Relaxed structures from a DFT study of Mn on Nb's site at the 1/2⟨111⟩ edge dislocation in Nb (Im-3m)

They can include metastable forms and reference structures, such as a clean host or a free molecule. Learned potentials proposed many of the starting structures, and made any amorphous part.

The defect in the dipole's cell (MnNb413), relaxed in PBEsol with the first 234 atoms held:
414
Lattice="32.6508 0 0 0.5205 27.8185 -2.6723 0 0 8.0168" pbc="T T T"
Nb 3.41 17.716 -1.375
Nb 6.192 17.789 -1.361
Nb 11.879 22.409 -1.353
Nb 14.924 26.809 -1.356
Nb 11.954 26.943 -1.353
Nb 9.033 27.004 -1.351
Nb 8.995 17.804 -1.336
Nb 11.789 17.762 -1.32
Nb 3.279 22.367 -1.34
Nb 6.155 22.422 -1.344
Nb 9.017 22.437 -1.348
Nb 3.171 26.859 -1.346
Nb 6.121 26.969 -1.348
Nb 3.302 5.685 -0.053
Nb 6.39 5.885 -0.086
Nb 30.233 0.993 -0.014
Nb 0.581 1.146 -0.026
Nb 15.481 1.141 0.003
Nb 3.584 1.307 -0.032
Nb 12.477 1.31 0.004
Nb 6.557 1.438 -0.029
Nb 9.505 1.443 -0.002
Nb 21.5 5.403 -0.008
Nb 24.36 5.384 -0.013
Nb 27.224 5.407 -0.016
Nb 18.624 5.462 0.002
Nb 30.104 5.469 -0.021
Nb 0.351 5.561 -0.037
Nb 15.724 5.557 0.021
Nb 12.765 5.692 0.037
Nb 16.091 10.279 -0.03
Nb 32.67 10.267 0.012
Nb 2.693 10.448 0
Nb 13.425 10.468 -0.014
Nb 5.356 10.669 -0.003
Nb 10.761 10.688 -0.009
Nb 8.059 10.792 -0.005
Nb 2.559 15.285 -0.034
Nb 13.566 15.306 0.016
Nb 5.293 15.411 -0.029
Nb 10.831 15.423 0.014
Nb 8.061 15.461 -0.008
Nb 5.227 20.105 -0.019
Nb 8.063 20.132 -0.009
Nb 10.899 20.116 -0.001
Nb 2.25 24.59 0.007
Nb 13.863 24.626 -0.031
Nb 5.172 24.683 -0.001
Nb 8.065 24.728 -0.011
Nb 10.952 24.707 -0.021
Nb 9.659 5.895 0.06
Nb 4.67 8.166 1.25
Nb 7.227 8.385 1.241
Nb 20.5 3.145 1.339
Nb 23.394 3.094 1.328
Nb 26.281 3.11 1.319
Nb 17.57 3.249 1.349
Nb 29.187 3.184 1.31
Nb 32.135 3.3 1.299
Nb 2.482 3.455 1.286
Nb 5.515 3.633 1.29
Nb 8.533 3.694 1.328
Nb 20.587 7.726 1.312
Nb 23.418 7.691 1.316
Nb 26.255 7.699 1.328
Nb 29.085 7.746 1.334
Nb 17.778 7.8 1.318
Nb 31.895 7.833 1.331
Nb 15.009 7.916 1.344
Nb 2.006 7.959 1.305
Nb 1.711 12.812 1.332
Nb 4.395 12.996 1.317
Nb 12.624 12.958 1.338
Nb 7.131 13.103 1.322
Nb 9.905 13.091 1.343
Nb 4.333 17.747 1.3
Nb 7.125 17.8 1.319
Nb 9.928 17.796 1.343
Nb 4.239 22.39 1.33
Nb 7.11 22.431 1.327
Nb 9.97 22.432 1.323
Nb 12.837 22.391 1.317
Nb 1.178 26.762 1.334
Nb 15.924 26.755 1.314
Nb 4.16 26.903 1.324
Nb 12.938 26.906 1.319
Nb 7.095 26.991 1.324
Nb 10.002 26.994 1.32
Nb 14.587 3.4 1.363
Nb 11.556 3.588 1.361
Nb 12.324 8.103 1.392
Nb 9.76 8.363 1.449
Nb 12.713 17.734 1.354
Nb 1.583 1.199 2.643
Nb 4.579 1.356 2.639
Nb 7.54 1.46 2.65
Nb 31.067 5.497 2.647
Nb 1.327 5.598 2.631
Nb 4.307 5.744 2.611
Nb 7.445 5.911 2.619
Nb 16.988 10.227 2.637
Nb 3.465 15.334 2.638
Nb 6.213 15.436 2.649
Nb 3.344 20.066 2.65
Nb 11.918 24.685 2.648
Nb 31.23 1.042 2.654
Nb 16.484 1.085 2.673
Nb 13.477 1.254 2.675
Nb 10.491 1.409 2.674
Nb 19.585 5.438 2.669
Nb 22.454 5.392 2.662
Nb 25.314 5.388 2.658
Nb 28.182 5.424 2.655
Nb 16.697 5.521 2.687
Nb 13.761 5.641 2.702
Nb 10.708 5.841 2.738
Nb 0.913 10.322 2.68
Nb 14.311 10.4 2.653
Nb 3.578 10.52 2.668
Nb 11.655 10.622 2.663
Nb 6.257 10.727 2.669
Nb 8.96 10.781 2.669
Nb 11.748 15.392 2.689
Nb 8.987 15.458 2.673
Nb 6.172 20.118 2.656
Nb 9.008 20.131 2.667
Nb 11.842 20.102 2.672
Nb 3.228 24.626 2.676
Nb 6.139 24.705 2.668
Nb 9.026 24.729 2.659
Nb 5.519 8.267 3.889
Nb 21.468 3.121 4.008
Nb 24.356 3.092 3.997
Nb 27.246 3.13 3.988
Nb 18.552 3.208 4.018
Nb 30.165 3.218 3.98
Nb 0.478 3.348 3.967
Nb 15.587 3.345 4.031
Nb 3.492 3.516 3.958
Nb 12.568 3.525 4.036
Nb 6.523 3.672 3.973
Nb 9.539 3.677 4.014
Nb 21.529 7.71 3.985
Nb 24.364 7.689 3.992
Nb 27.2 7.711 4.003
Nb 18.711 7.77 3.987
Nb 30.025 7.771 4.008
Nb 0.172 7.871 3.996
Nb 15.926 7.873 4.006
Nb 2.905 8.016 3.965
Nb 13.208 8.029 4.043
Nb 8.07 8.384 3.988
Nb 2.602 12.876 4
Nb 13.518 12.897 4.004
Nb 5.299 13.046 3.986
Nb 8.057 13.111 4.001
Nb 10.819 13.059 4.019
Nb 5.261 17.772 3.977
Nb 8.06 17.805 4
Nb 10.86 17.782 4.021
Nb 5.198 22.408 4.001
Nb 8.063 22.436 3.999
Nb 10.923 22.423 3.994
Nb 2.176 26.812 4.002
Nb 5.144 26.94 3.997
Nb 13.928 26.86 3.991
Nb 8.065 27.003 3.995
Nb 10.976 26.972 3.992
Nb 10.613 8.295 4.126
Nb 17.484 1.03 5.343
Nb 32.231 1.093 5.322
Nb 14.479 1.197 5.348
Nb 2.585 1.254 5.315
Nb 5.571 1.402 5.312
Nb 11.483 1.362 5.349
Nb 8.523 1.462 5.334
Nb 20.543 5.418 5.339
Nb 23.407 5.386 5.333
Nb 26.268 5.395 5.329
Nb 29.142 5.445 5.326
Nb 32.032 5.528 5.313
Nb 2.31 5.639 5.299
Nb 5.342 5.82 5.266
Nb 15.199 10.337 5.321
Nb 1.804 10.383 5.349
Nb 12.541 10.544 5.335
Nb 4.464 10.599 5.34
Nb 9.86 10.743 5.339
Nb 7.158 10.771 5.339
Nb 4.376 15.377 5.312
Nb 7.136 15.454 5.328
Nb 4.285 20.088 5.324
Nb 7.117 20.128 5.332
Nb 9.954 20.126 5.343
Nb 12.782 20.083 5.344
Nb 4.203 24.656 5.346
Nb 7.102 24.72 5.337
Nb 9.988 24.722 5.328
Nb 12.888 24.658 5.317
Nb 17.661 5.49 5.352
Nb 14.746 5.596 5.37
Nb 11.752 5.76 5.393
Nb 8.58 5.912 5.356
Nb 31.768 10.217 5.36
Nb 9.91 15.445 5.353
Nb 12.66 15.353 5.362
Nb 31.147 3.257 6.648
Nb 1.477 3.4 6.634
Nb 4.504 3.579 6.631
Nb 3.794 8.084 6.621
Nb 6.368 8.347 6.551
Nb 22.432 3.104 6.676
Nb 25.318 3.097 6.667
Nb 19.529 3.174 6.687
Nb 28.215 3.155 6.657
Nb 16.581 3.294 6.699
Nb 13.58 3.459 6.709
Nb 10.547 3.64 6.699
Nb 7.53 3.692 6.659
Nb 19.647 7.746 6.658
Nb 22.473 7.699 6.658
Nb 25.31 7.691 6.669
Nb 28.143 7.726 6.677
Nb 16.848 7.834 6.669
Nb 30.961 7.8 6.679
Nb 1.093 7.912 6.66
Nb 14.101 7.968 6.701
Nb 8.903 8.386 6.742
Nb 14.409 12.833 6.669
Nb 3.497 12.938 6.667
Nb 11.725 13.014 6.689
Nb 6.211 13.083 6.66
Nb 8.982 13.107 6.681
Nb 11.458 8.194 6.768
Nb 27.956 17.241 -1.363
Nb 30.618 17.442 -1.369
Nb 0.662 17.593 -1.377
Nb 20.659 22.069 -1.372
Nb 17.663 22.233 -1.375
Nb 14.757 22.341 -1.363
Nb 20.943 26.459 -1.356
Nb 17.937 26.636 -1.359
Nb 22.571 17.081 -1.343
Nb 25.259 17.083 -1.328
Nb 19.923 17.329 -1.33
Nb 17.26 17.518 -1.324
Nb 14.548 17.661 -1.318
Nb 23.93 21.772 -1.328
Nb 27.101 22.011 -1.318
Nb 30.108 22.16 -1.317
Nb 33.036 22.279 -1.332
Nb 23.897 26.34 -1.348
Nb 26.831 26.398 -1.334
Nb 29.817 26.548 -1.329
Nb 32.826 26.709 -1.336
Nb 22.038 19.598 -0.076
Nb 21.443 0.847 -0.002
Nb 24.352 0.812 -0.008
Nb 27.266 0.865 -0.011
Nb 18.485 0.974 -0.001
Nb 21.573 10.05 -0.038
Nb 24.371 10.019 -0.018
Nb 27.172 10.046 0.005
Nb 18.805 10.141 -0.04
Nb 29.945 10.134 0.013
Nb 24.379 14.708 -0.018
Nb 21.625 14.787 -0.028
Nb 27.136 14.775 -0.007
Nb 29.831 14.946 -0.023
Nb 18.935 14.966 -0.008
Nb 16.263 15.146 0.005
Nb 32.508 15.123 -0.029
Mn 24.386 19.205 -0.019
Nb 26.736 19.579 0.043
Nb 19.298 19.834 -0.033
Nb 29.472 19.806 0.002
Nb 32.244 19.941 -0.019
Nb 2.399 20.038 -0.024
Nb 16.525 19.969 -0.008
Nb 13.724 20.06 0
Nb 22.89 24.111 -0.027
Nb 25.867 24.099 0.005
Nb 19.847 24.309 -0.046
Nb 28.907 24.279 0.023
Nb 16.824 24.493 -0.041
Nb 31.931 24.455 0.018
Nb 23.447 12.37 1.31
Nb 26.224 12.382 1.334
Nb 20.692 12.452 1.298
Nb 28.976 12.479 1.341
Nb 17.979 12.596 1.306
Nb 31.682 12.636 1.336
Nb 15.302 12.774 1.32
Nb 23.504 17.089 1.293
Nb 26.193 17.071 1.308
Nb 20.811 17.261 1.329
Nb 28.846 17.306 1.298
Nb 18.154 17.466 1.339
Nb 31.513 17.493 1.295
Nb 1.575 17.638 1.294
Nb 24.823 21.766 1.29
Nb 21.657 22.029 1.289
Nb 28.097 22.043 1.346
Nb 18.651 22.19 1.29
Nb 31.097 22.202 1.348
Nb 1.355 22.31 1.337
Nb 15.726 22.311 1.305
Nb 24.867 26.336 1.332
Nb 21.93 26.416 1.32
Nb 27.817 26.435 1.341
Nb 18.937 26.583 1.312
Nb 30.816 26.598 1.34
Nb 15.462 17.618 1.351
Nb 22.714 19.502 2.542
Nb 22.502 10.031 2.638
Nb 19.722 10.103 2.632
Nb 22.534 14.75 2.639
Nb 30.728 14.999 2.646
Nb 0.753 15.179 2.64
Nb 20.146 19.762 2.619
Nb 0.531 19.974 2.648
Nb 20.86 24.244 2.641
Nb 17.831 24.436 2.63
Nb 14.847 24.588 2.639
Nb 22.417 0.825 2.67
Nb 25.318 0.816 2.66
Nb 19.478 0.926 2.67
Nb 28.248 0.901 2.66
Nb 25.306 10.02 2.663
Nb 28.101 10.067 2.682
Nb 30.859 10.174 2.686
Nb 25.301 14.711 2.665
Nb 28.045 14.821 2.663
Nb 19.826 14.898 2.657
Nb 17.154 15.083 2.672
Nb 14.47 15.257 2.686
Nb 25.206 19.374 2.677
Nb 27.742 19.643 2.697
Nb 30.412 19.848 2.657
Nb 17.438 19.927 2.655
Nb 14.658 20.033 2.67
Nb 23.871 24.092 2.656
Nb 26.881 24.152 2.672
Nb 29.922 24.34 2.693
Nb 32.926 24.505 2.686
Nb 21.601 12.409 3.97
Nb 24.375 12.366 3.99
Nb 27.15 12.402 4.011
Nb 18.876 12.54 3.974
Nb 29.883 12.526 4.013
Nb 16.191 12.712 3.988
Nb 32.576 12.694 4.008
Nb 24.382 17.016 3.991
Nb 21.692 17.172 3.999
Nb 27.074 17.156 3.984
Nb 19.037 17.392 4.011
Nb 29.734 17.368 3.975
Nb 32.41 17.544 3.967
Nb 16.364 17.569 4.022
Nb 2.486 17.68 3.967
Nb 13.637 17.701 4.027
Nb 22.749 21.922 3.972
Nb 26.003 21.909 4.013
Nb 19.652 22.14 3.979
Nb 29.105 22.112 4.011
Nb 32.066 22.242 4.013
Nb 2.316 22.34 4.005
Nb 16.695 22.274 3.976
Nb 13.798 22.368 3.987
Nb 22.914 26.372 3.996
Nb 25.849 26.361 4.005
Nb 19.937 26.525 3.985
Nb 28.82 26.495 4.015
Nb 16.929 26.698 3.985
Nb 31.823 26.656 4.012
Nb 23.385 0.814 5.338
Nb 26.289 0.833 5.332
Nb 20.463 0.885 5.34
Nb 29.236 0.944 5.33
Nb 23.437 10.021 5.317
Nb 26.24 10.029 5.344
Nb 20.645 10.071 5.304
Nb 17.894 10.183 5.307
Nb 23.456 14.715 5.316
Nb 26.225 14.742 5.341
Nb 20.717 14.835 5.319
Nb 28.939 14.88 5.327
Nb 18.041 15.02 5.341
Nb 31.615 15.061 5.318
Nb 1.652 15.235 5.31
Nb 23.566 19.378 5.301
Nb 21.033 19.671 5.29
Nb 18.359 19.876 5.33
Nb 31.332 19.9 5.334
Nb 1.464 20.008 5.321
Nb 15.589 20.001 5.342
Nb 24.886 24.088 5.338
Nb 21.875 24.171 5.322
Nb 18.832 24.374 5.3
Nb 15.831 24.543 5.307
Nb 29.026 10.097 5.357
Nb 15.368 15.202 5.354
Nb 26.057 19.489 5.44
Nb 28.626 19.733 5.368
Nb 27.895 24.219 5.353
Nb 30.924 24.4 5.364
Nb 1.263 24.55 5.353
Nb 22.525 12.387 6.646
Nb 19.779 12.491 6.644
Nb 25.301 12.367 6.669
Nb 28.061 12.443 6.684
Nb 30.783 12.58 6.684
Nb 17.082 12.653 6.657
Nb 0.816 12.756 6.677

The defect in the dipole's cell (MnNb413), relaxed in PBEsol with the first 234 atoms held:
414
Lattice="32.6508 0 0 0.5205 27.8185 -2.6723 0 0 8.0168" pbc="T T T"
Nb 6.192 17.789 -1.361
Nb 11.879 22.409 -1.353
Nb 14.924 26.809 -1.356
Nb 11.954 26.943 -1.353
Nb 9.033 27.004 -1.351
Nb 8.995 17.804 -1.336
Nb 11.789 17.762 -1.32
Nb 6.155 22.422 -1.344
Nb 9.017 22.437 -1.348
Nb 3.171 26.859 -1.346
Nb 6.121 26.969 -1.348
Nb 3.302 5.685 -0.053
Nb 6.39 5.885 -0.086
Nb 18.482 0.978 -0.004
Nb 0.581 1.146 -0.026
Nb 15.481 1.141 0.003
Nb 3.584 1.307 -0.032
Nb 12.477 1.31 0.004
Nb 6.557 1.438 -0.029
Nb 9.505 1.443 -0.002
Nb 21.5 5.403 -0.008
Nb 24.36 5.384 -0.013
Nb 27.224 5.407 -0.016
Nb 18.624 5.462 0.002
Nb 30.104 5.469 -0.021
Nb 0.351 5.561 -0.037
Nb 15.724 5.557 0.021
Nb 12.765 5.692 0.037
Nb 16.091 10.279 -0.03
Nb 32.67 10.267 0.012
Nb 2.693 10.448 0
Nb 13.425 10.468 -0.014
Nb 5.356 10.669 -0.003
Nb 10.761 10.688 -0.009
Nb 8.059 10.792 -0.005
Nb 13.566 15.306 0.016
Nb 5.293 15.411 -0.029
Nb 10.831 15.423 0.014
Nb 8.061 15.461 -0.008
Nb 5.227 20.105 -0.019
Nb 8.063 20.132 -0.009
Nb 10.899 20.116 -0.001
Nb 13.72 20.061 -0.001
Nb 13.863 24.626 -0.031
Nb 5.172 24.683 -0.001
Nb 8.065 24.728 -0.011
Nb 10.952 24.707 -0.021
Nb 9.659 5.895 0.06
Nb 4.67 8.166 1.25
Nb 7.227 8.385 1.241
Nb 20.5 3.145 1.339
Nb 23.394 3.094 1.328
Nb 26.281 3.11 1.319
Nb 17.57 3.249 1.349
Nb 29.187 3.184 1.31
Nb 32.135 3.3 1.299
Nb 2.482 3.455 1.286
Nb 5.515 3.633 1.29
Nb 8.533 3.694 1.328
Nb 20.587 7.726 1.312
Nb 23.418 7.691 1.316
Nb 26.255 7.699 1.328
Nb 29.085 7.746 1.334
Nb 17.778 7.8 1.318
Nb 31.895 7.833 1.331
Nb 15.009 7.916 1.344
Nb 2.006 7.959 1.305
Nb 15.299 12.77 1.318
Nb 4.395 12.996 1.317
Nb 12.624 12.958 1.338
Nb 7.131 13.103 1.322
Nb 9.905 13.091 1.343
Nb 4.333 17.747 1.3
Nb 7.125 17.8 1.319
Nb 9.928 17.796 1.343
Nb 4.239 22.39 1.33
Nb 7.11 22.431 1.327
Nb 9.97 22.432 1.323
Nb 12.837 22.391 1.317
Nb 1.178 26.762 1.334
Nb 15.924 26.755 1.314
Nb 4.16 26.903 1.324
Nb 12.938 26.906 1.319
Nb 7.095 26.991 1.324
Nb 10.002 26.994 1.32
Nb 14.587 3.4 1.363
Nb 11.556 3.588 1.361
Nb 12.324 8.103 1.392
Nb 9.76 8.363 1.449
Nb 12.713 17.734 1.354
Nb 1.583 1.199 2.643
Nb 4.579 1.356 2.639
Nb 7.54 1.46 2.65
Nb 31.067 5.497 2.647
Nb 1.327 5.598 2.631
Nb 4.307 5.744 2.611
Nb 7.445 5.911 2.619
Nb 16.988 10.227 2.637
Nb 3.465 15.334 2.638
Nb 6.213 15.436 2.649
Nb 14.843 24.587 2.638
Nb 11.918 24.685 2.648
Nb 31.23 1.042 2.654
Nb 16.484 1.085 2.673
Nb 13.477 1.254 2.675
Nb 10.491 1.409 2.674
Nb 19.585 5.438 2.669
Nb 22.454 5.392 2.662
Nb 25.314 5.388 2.658
Nb 28.182 5.424 2.655
Nb 16.697 5.521 2.687
Nb 13.761 5.641 2.702
Nb 10.708 5.841 2.738
Nb 0.913 10.322 2.68
Nb 14.311 10.4 2.653
Nb 3.578 10.52 2.668
Nb 11.655 10.622 2.663
Nb 6.257 10.727 2.669
Nb 8.96 10.781 2.669
Nb 14.467 15.253 2.684
Nb 11.748 15.392 2.689
Nb 8.987 15.458 2.673
Nb 6.172 20.118 2.656
Nb 9.008 20.131 2.667
Nb 11.842 20.102 2.672
Nb 3.228 24.626 2.676
Nb 6.139 24.705 2.668
Nb 9.026 24.729 2.659
Nb 5.519 8.267 3.889
Nb 21.468 3.121 4.008
Nb 24.356 3.092 3.997
Nb 27.246 3.13 3.988
Nb 18.552 3.208 4.018
Nb 30.165 3.218 3.98
Nb 0.478 3.348 3.967
Nb 15.587 3.345 4.031
Nb 3.492 3.516 3.958
Nb 12.568 3.525 4.036
Nb 6.523 3.672 3.973
Nb 9.539 3.677 4.014
Nb 21.529 7.71 3.985
Nb 24.364 7.689 3.992
Nb 27.2 7.711 4.003
Nb 18.711 7.77 3.987
Nb 30.025 7.771 4.008
Nb 0.172 7.871 3.996
Nb 15.926 7.873 4.006
Nb 2.905 8.016 3.965
Nb 13.208 8.029 4.043
Nb 8.07 8.384 3.988
Nb 2.602 12.876 4
Nb 13.518 12.897 4.004
Nb 5.299 13.046 3.986
Nb 8.057 13.111 4.001
Nb 10.819 13.059 4.019
Nb 13.632 17.699 4.026
Nb 5.261 17.772 3.977
Nb 8.06 17.805 4
Nb 10.86 17.782 4.021
Nb 5.198 22.408 4.001
Nb 8.063 22.436 3.999
Nb 10.923 22.423 3.994
Nb 13.797 22.369 3.985
Nb 2.176 26.812 4.002
Nb 5.144 26.94 3.997
Nb 13.928 26.86 3.991
Nb 8.065 27.003 3.995
Nb 10.976 26.972 3.992
Nb 10.613 8.295 4.126
Nb 17.484 1.03 5.343
Nb 32.231 1.093 5.322
Nb 14.479 1.197 5.348
Nb 2.585 1.254 5.315
Nb 5.571 1.402 5.312
Nb 11.483 1.362 5.349
Nb 8.523 1.462 5.334
Nb 20.543 5.418 5.339
Nb 23.407 5.386 5.333
Nb 26.268 5.395 5.329
Nb 29.142 5.445 5.326
Nb 32.032 5.528 5.313
Nb 2.31 5.639 5.299
Nb 5.342 5.82 5.266
Nb 17.893 10.18 5.306
Nb 15.199 10.337 5.321
Nb 1.804 10.383 5.349
Nb 12.541 10.544 5.335
Nb 4.464 10.599 5.34
Nb 9.86 10.743 5.339
Nb 7.158 10.771 5.339
Nb 4.376 15.377 5.312
Nb 7.136 15.454 5.328
Nb 4.285 20.088 5.324
Nb 7.117 20.128 5.332
Nb 9.954 20.126 5.343
Nb 12.782 20.083 5.344
Nb 4.203 24.656 5.346
Nb 7.102 24.72 5.337
Nb 9.988 24.722 5.328
Nb 12.888 24.658 5.317
Nb 17.661 5.49 5.352
Nb 14.746 5.596 5.37
Nb 11.752 5.76 5.393
Nb 8.58 5.912 5.356
Nb 9.91 15.445 5.353
Nb 12.66 15.353 5.362
Nb 31.147 3.257 6.648
Nb 1.477 3.4 6.634
Nb 4.504 3.579 6.631
Nb 3.794 8.084 6.621
Nb 6.368 8.347 6.551
Nb 22.432 3.104 6.676
Nb 25.318 3.097 6.667
Nb 19.529 3.174 6.687
Nb 28.215 3.155 6.657
Nb 16.581 3.294 6.699
Nb 13.58 3.459 6.709
Nb 10.547 3.64 6.699
Nb 7.53 3.692 6.659
Nb 19.647 7.746 6.658
Nb 22.473 7.699 6.658
Nb 25.31 7.691 6.669
Nb 28.143 7.726 6.677
Nb 16.848 7.834 6.669
Nb 30.961 7.8 6.679
Nb 1.093 7.912 6.66
Nb 14.101 7.968 6.701
Nb 8.903 8.386 6.742
Nb 14.409 12.833 6.669
Nb 3.497 12.938 6.667
Nb 11.725 13.014 6.689
Nb 6.211 13.083 6.66
Nb 8.982 13.107 6.681
Nb 11.458 8.194 6.768
Nb 25.291 17.022 -1.36
Nb 22.601 17.133 -1.35
Nb 27.983 17.198 -1.361
Nb 30.637 17.422 -1.372
Nb 0.668 17.594 -1.379
Nb 3.407 17.718 -1.377
Nb 23.76 21.897 -1.356
Nb 20.63 22.092 -1.371
Nb 17.661 22.233 -1.372
Nb 14.759 22.338 -1.363
Nb 20.928 26.48 -1.361
Nb 17.926 26.645 -1.362
Nb 19.937 17.334 -1.339
Nb 17.268 17.517 -1.327
Nb 14.554 17.66 -1.319
Nb 27.004 21.942 -1.321
Nb 30.079 22.156 -1.334
Nb 33.031 22.281 -1.334
Nb 3.276 22.369 -1.342
Nb 23.898 26.353 -1.348
Nb 26.833 26.384 -1.339
Nb 29.811 26.538 -1.332
Nb 32.82 26.706 -1.335
Nb 21.92 19.604 -0.077
Nb 24.358 0.812 -0.012
Nb 21.445 0.855 -0.007
Nb 27.267 0.858 -0.017
Nb 30.227 0.986 -0.018
Nb 21.57 10.05 -0.036
Nb 24.368 10.018 -0.02
Nb 27.169 10.044 0.006
Nb 18.805 10.142 -0.038
Nb 29.945 10.13 0.015
Nb 24.374 14.709 -0.025
Nb 21.625 14.797 -0.026
Nb 27.137 14.766 -0.001
Nb 29.842 14.928 -0.019
Nb 18.938 14.966 -0.007
Nb 16.266 15.145 0.005
Nb 32.515 15.116 -0.029
Nb 2.557 15.288 -0.036
Nb 24.455 19.372 -0.027
Nb 19.273 19.824 -0.024
Nb 29.533 19.787 0.016
Nb 32.258 19.944 -0.015
Nb 2.402 20.043 -0.024
Nb 16.519 19.961 -0.007
Nb 22.864 24.138 -0.017
Nb 25.869 24.095 0.003
Nb 19.823 24.321 -0.046
Nb 28.884 24.262 0.012
Nb 31.911 24.448 0.017
Nb 16.816 24.495 -0.042
Nb 2.243 24.59 0.005
Nb 26.952 19.523 0.09
Nb 23.444 12.374 1.308
Nb 26.22 12.379 1.332
Nb 20.689 12.454 1.301
Nb 28.972 12.477 1.344
Nb 17.979 12.599 1.309
Nb 31.683 12.633 1.339
Nb 1.71 12.815 1.33
Nb 23.482 17.058 1.326
Nb 26.171 17.105 1.34
Nb 20.825 17.272 1.338
Nb 28.863 17.289 1.31
Nb 18.163 17.463 1.344
Nb 31.524 17.494 1.302
Nb 1.575 17.64 1.295
Nb 21.646 22.017 1.292
Nb 18.634 22.191 1.292
Nb 1.349 22.315 1.337
Nb 15.719 22.306 1.304
Nb 24.879 26.335 1.326
Nb 21.932 26.42 1.312
Nb 27.816 26.429 1.335
Nb 18.934 26.585 1.311
Nb 30.812 26.596 1.34
Nb 15.461 17.615 1.351
Nb 24.953 21.754 1.396
Nb 28.077 22.045 1.36
Nb 31.077 22.201 1.352
Nb 22.501 10.034 2.639
Nb 19.722 10.106 2.633
Nb 22.536 14.76 2.645
Nb 30.733 14.998 2.648
Nb 0.757 15.179 2.641
Nb 22.925 19.552 2.584
Nb 20.21 19.78 2.628
Nb 3.34 20.068 2.649
Nb 20.838 24.26 2.625
Nb 17.812 24.444 2.626
Nb 22.421 0.825 2.666
Nb 25.325 0.818 2.659
Nb 19.477 0.93 2.668
Nb 28.248 0.897 2.658
Nb 25.302 10.021 2.662
Nb 28.099 10.067 2.684
Nb 30.86 10.173 2.687
Nb 25.297 14.711 2.658
Nb 28.046 14.808 2.666
Nb 19.835 14.915 2.661
Nb 17.159 15.089 2.673
Mn 25.278 19.216 2.666
Nb 27.631 19.626 2.706
Nb 17.454 19.925 2.657
Nb 30.39 19.856 2.669
Nb 0.527 19.983 2.65
Nb 14.661 20.03 2.67
Nb 23.873 24.095 2.652
Nb 26.852 24.12 2.684
Nb 29.898 24.326 2.694
Nb 32.917 24.502 2.685
Nb 21.604 12.423 3.974
Nb 24.367 12.365 3.99
Nb 27.141 12.402 4.013
Nb 18.879 12.546 3.976
Nb 29.884 12.52 4.016
Nb 16.194 12.715 3.988
Nb 32.579 12.693 4.007
Nb 24.416 17.078 3.96
Nb 27.103 17.102 3.978
Nb 21.718 17.213 3.999
Nb 19.055 17.411 4.007
Nb 29.749 17.361 3.969
Nb 32.42 17.546 3.966
Nb 16.37 17.568 4.019
Nb 2.492 17.682 3.966
Nb 25.851 21.794 4.008
Nb 22.635 21.994 3.966
Nb 19.621 22.147 3.958
Nb 29.078 22.09 4.017
Nb 32.064 22.242 4.018
Nb 2.316 22.344 4.007
Nb 16.691 22.273 3.972
Nb 25.849 26.346 4.005
Nb 22.915 26.387 3.989
Nb 19.932 26.535 3.982
Nb 28.806 26.474 4.01
Nb 31.812 26.648 4.009
Nb 16.924 26.702 3.984
Nb 23.61 19.478 5.212
Nb 23.392 0.812 5.337
Nb 26.293 0.831 5.328
Nb 20.464 0.89 5.339
Nb 29.234 0.938 5.328
Nb 23.432 10.022 5.317
Nb 26.236 10.029 5.343
Nb 20.643 10.074 5.306
Nb 23.448 14.734 5.315
Nb 26.218 14.725 5.34
Nb 20.729 14.852 5.327
Nb 28.952 14.863 5.335
Nb 18.051 15.028 5.34
Nb 31.627 15.054 5.317
Nb 1.655 15.235 5.311
Nb 21.047 19.701 5.274
Nb 18.359 19.88 5.319
Nb 31.333 19.897 5.325
Nb 1.466 20.013 5.319
Nb 15.591 19.997 5.339
Nb 24.855 24.09 5.337
Nb 21.849 24.201 5.316
Nb 18.82 24.386 5.299
Nb 15.828 24.544 5.308
Nb 29.024 10.094 5.359
Nb 31.767 10.218 5.359
Nb 15.37 15.202 5.353
Nb 26.101 19.392 5.36
Nb 28.639 19.704 5.356
Nb 27.871 24.188 5.351
Nb 30.912 24.389 5.363
Nb 1.259 24.55 5.354
Nb 22.517 12.387 6.648
Nb 19.78 12.496 6.646
Nb 25.294 12.369 6.67
Nb 28.064 12.428 6.689
Nb 30.787 12.573 6.687
Nb 17.085 12.654 6.656
Nb 0.82 12.752 6.679
